Relaxed crystal structures

BiSb3Se6 (R3m), relaxed in HSE06+D3:
{"group": "R3m", "cell": {"a": 4.003, "c": 56.152}, "sites": [["Bi", "3a", 0, 0, 0], ["Sb", "3a", 0, 0, 0.1009], ["Sb", "3a", 0, 0, 0.4997], ["Sb", "3a", 0, 0, 0.5993], ["Se", "3a", 0, 0, 0.1935], ["Se", "3a", 0, 0, 0.2987], ["Se", "3a", 0, 0, 0.4072], ["Se", "3a", 0, 0, 0.6951], ["Se", "3a", 0, 0, 0.8003], ["Se", "3a", 0, 0, 0.9057]]}

BiAs3Te6 (R3m), relaxed in HSE06+D3:
{"group": "R3m", "cell": {"a": 4.066, "c": 57.542}, "sites": [["Bi", "3a", 0, 0, 0], ["As", "3a", 0, 0, 0.105], ["As", "3a", 0, 0, 0.4998], ["As", "3a", 0, 0, 0.5987], ["Te", "3a", 0, 0, 0.1932], ["Te", "3a", 0, 0, 0.2962], ["Te", "3a", 0, 0, 0.4117], ["Te", "3a", 0, 0, 0.6987], ["Te", "3a", 0, 0, 0.8024], ["Te", "3a", 0, 0, 0.9058]]}
